Relaxed structures: Al2Se5

A uniaxial stress strained Al2Se5 along [100]. Positive strain is tensile. The atoms and the rest of the lattice relaxed, so that the only stress is the imposed one.

Al2Se5 (I4/m), relaxed in AM05 (VASP):
{"group": "I4/m", "cell": {"a": 7.313, "c": 6.39}, "sites": [["Al", "4d", 0, 0.5, 0.25], ["Se", "2a", 0, 0, 0], ["Se", "8h", 0.1715, 0.319, 0]]}

Al2Se5 (I4/m), -2% uniaxial strain along [100], relaxed in r2SCAN (our DFT code):
{"group": "C2/m", "cell": {"a": 10.38, "b": 6.426, "c": 7.281, "beta": 134.52}, "sites": [["Al", "4h", 0, 0.2503, 0.5], ["Se", "2a", 0, 0, 0], ["Se", "4i", 0.1695, 0, 0.4921], ["Se", "4i", 0.1786, 0.5, 0.8479]]}

Al2Se5 (I4/m), -2% uniaxial strain along [100], relaxed in PBEsol (our DFT code):
{"group": "C2/m", "cell": {"a": 10.057, "b": 6.401, "c": 7.058, "beta": 134.37}, "sites": [["Al", "4h", 0, 0.2506, 0.5], ["Se", "2a", 0, 0, 0], ["Se", "4i", 0.1777, 0.5, 0.8616], ["Se", "4i", 0.1836, 0, 0.5067]]}

Al2Se5 (I4/m), -2% uniaxial strain along [100], relaxed in AM05 (VASP):
{"group": "C2/m", "cell": {"a": 10.206, "b": 6.411, "c": 7.165, "beta": 134.54}, "sites": [["Al", "4h", 0, 0.2503, 0.5], ["Se", "2a", 0, 0, 0], ["Se", "4i", 0.177, 0, 0.4983], ["Se", "4i", 0.1798, 0.5, 0.8567]]}

Al2Se5 (I4/m), -1% uniaxial strain along [100], relaxed in r2SCAN (our DFT code):
{"group": "C2/m", "cell": {"a": 10.442, "b": 6.414, "c": 7.355, "beta": 134.77}, "sites": [["Al", "4h", 0, 0.2501, 0.5], ["Se", "2a", 0, 0, 0], ["Se", "4i", 0.1671, 0, 0.8456], ["Se", "4i", 0.1791, 0.5, 0.5122]]}

Al2Se5 (I4/m), -1% uniaxial strain along [100], relaxed in PBEsol (our DFT code):
{"group": "C2/m", "cell": {"a": 10.122, "b": 6.391, "c": 7.13, "beta": 134.71}, "sites": [["Al", "4h", 0, 0.2502, 0.5], ["Se", "2a", 0, 0, 0], ["Se", "4i", 0.1783, 0.5, 0.86], ["Se", "4i", 0.1816, 0, 0.5038]]}

Al2Se5 (I4/m), -1% uniaxial strain along [100], relaxed in AM05 (VASP):
{"group": "C2/m", "cell": {"a": 10.273, "b": 6.401, "c": 7.238, "beta": 134.79}, "sites": [["Al", "4h", 0, 0.2501, 0.5], ["Se", "2a", 0, 0, 0], ["Se", "4i", 0.1744, 0, 0.8541], ["Se", "4i", 0.1804, 0.5, 0.5061]]}

Al2Se5 (I4/m), +1% uniaxial strain along [100], relaxed in r2SCAN (our DFT code):
{"group": "C2/m", "cell": {"a": 10.57, "b": 6.391, "c": 7.448, "beta": 134.77}, "sites": [["Al", "4h", 0, 0.2501, 0.5], ["Se", "2a", 0, 0, 0], ["Se", "4i", 0.1619, 0, 0.8421], ["Se", "4i", 0.1808, 0.5, 0.519]]}

Al2Se5 (I4/m), +1% uniaxial strain along [100], relaxed in PBEsol (our DFT code):
{"group": "C2/m", "cell": {"a": 10.242, "b": 6.371, "c": 7.213, "beta": 134.75}, "sites": [["Al", "4h", 0, 0.2502, 0.5], ["Se", "2a", 0, 0, 0], ["Se", "4i", 0.1771, 0, 0.4978], ["Se", "4i", 0.1799, 0.5, 0.8569]]}

Al2Se5 (I4/m), +1% uniaxial strain along [100], relaxed in AM05 (VASP):
{"group": "C2/m", "cell": {"a": 10.406, "b": 6.381, "c": 7.335, "beta": 134.8}, "sites": [["Al", "4h", 0, 0.2501, 0.5], ["Se", "2a", 0, 0, 0], ["Se", "4i", 0.1688, 0, 0.8502], ["Se", "4i", 0.1821, 0.5, 0.5135]]}

Al2Se5 (I4/m), +2% uniaxial strain along [100], relaxed in r2SCAN (our DFT code):
{"group": "C2/m", "cell": {"a": 10.631, "b": 6.379, "c": 7.467, "beta": 134.53}, "sites": [["Al", "4h", 0, 0.2502, 0.5], ["Se", "2a", 0, 0, 0], ["Se", "4i", 0.1594, 0, 0.84], ["Se", "4i", 0.182, 0.5, 0.523]]}

Al2Se5 (I4/m), +2% uniaxial strain along [100], relaxed in PBEsol (our DFT code):
{"group": "C2/m", "cell": {"a": 10.305, "b": 6.36, "c": 7.227, "beta": 134.53}, "sites": [["Al", "4h", 0, 0.2503, 0.5], ["Se", "2a", 0, 0, 0], ["Se", "4i", 0.1747, 0, 0.4951], ["Se", "4i", 0.1811, 0.5, 0.8556]]}

Al2Se5 (I4/m), +2% uniaxial strain along [100], relaxed in AM05 (VASP):
{"group": "C2/m", "cell": {"a": 10.473, "b": 6.37, "c": 7.363, "beta": 134.6}, "sites": [["Al", "4h", 0, 0.2501, 0.5], ["Se", "2a", 0, 0, 0], ["Se", "4i", 0.1658, 0, 0.8478], ["Se", "4i", 0.1834, 0.5, 0.5179]]}

Al2Se5 (I4/m), +2% uniaxial strain along [100], other dimensions held, relaxed in r2SCAN (our DFT code):
{"group": "C2/m", "cell": {"a": 10.612, "b": 6.403, "c": 7.429, "beta": 134.43}, "sites": [["Al", "4h", 0, 0.2503, 0.5], ["Se", "2a", 0, 0, 0], ["Se", "4i", 0.1602, 0, 0.8404], ["Se", "4i", 0.1814, 0.5, 0.5215]]}

Al2Se5 (I4/m), +2% uniaxial strain along [100], other dimensions held, relaxed in PBEsol (our DFT code):
{"group": "C2/m", "cell": {"a": 10.287, "b": 6.381, "c": 7.202, "beta": 134.43}, "sites": [["Al", "4h", 0, 0.2503, 0.5], ["Se", "2a", 0, 0, 0], ["Se", "4i", 0.1752, 0, 0.8543], ["Se", "4i", 0.1808, 0.5, 0.5058]]}

Al2Se5 (I4/m), +2% uniaxial strain along [100], other dimensions held, relaxed in AM05 (VASP):
{"group": "C2/m", "cell": {"a": 10.443, "b": 6.391, "c": 7.311, "beta": 134.43}, "sites": [["Al", "4h", 0, 0.2503, 0.5], ["Se", "2a", 0, 0, 0], ["Se", "4i", 0.1672, 0, 0.8485], ["Se", "4i", 0.1829, 0.5, 0.5161]]}
